Relaxed structures: Ge/Si on Si0.375Ge0.625(110)

Each layer is strained to the substrate's lattice, and an alloy is one quasirandom cell.

A superlattice of the two layers (Ge16Si16), relaxed in r2SCAN:
32
Lattice="3.9372 0 0 0 5.568 0 0 0 31.2814" pbc="T T T"
Ge 0 0.023 0.971
Ge 1.969 4.154 0.971
Ge 0 1.379 3.003
Ge 1.969 2.797 3.003
Ge 0 0.01 5.022
Ge 1.969 4.166 5.022
Ge 0 1.382 7.038
Ge 1.969 2.794 7.038
Ge 0 0.01 9.053
Ge 1.969 4.166 9.053
Ge 0 1.382 11.069
Ge 1.969 2.794 11.069
Ge 0 0.013 13.088
Ge 1.969 4.163 13.088
Ge 0 1.37 15.119
Ge 1.969 2.806 15.119
Si 1.969 4.202 17.072
Si 0 5.542 17.072
Si 0 1.408 18.947
Si 1.969 2.768 18.947
Si 1.969 4.188 20.841
Si 0 5.556 20.841
Si 0 1.404 22.737
Si 1.969 2.772 22.737
Si 1.969 4.188 24.635
Si 0 5.556 24.635
Si 0 1.404 26.532
Si 1.969 2.772 26.532
Si 1.969 4.192 28.425
Si 0 5.552 28.425
Si 0 1.418 30.3
Si 1.969 2.758 30.3
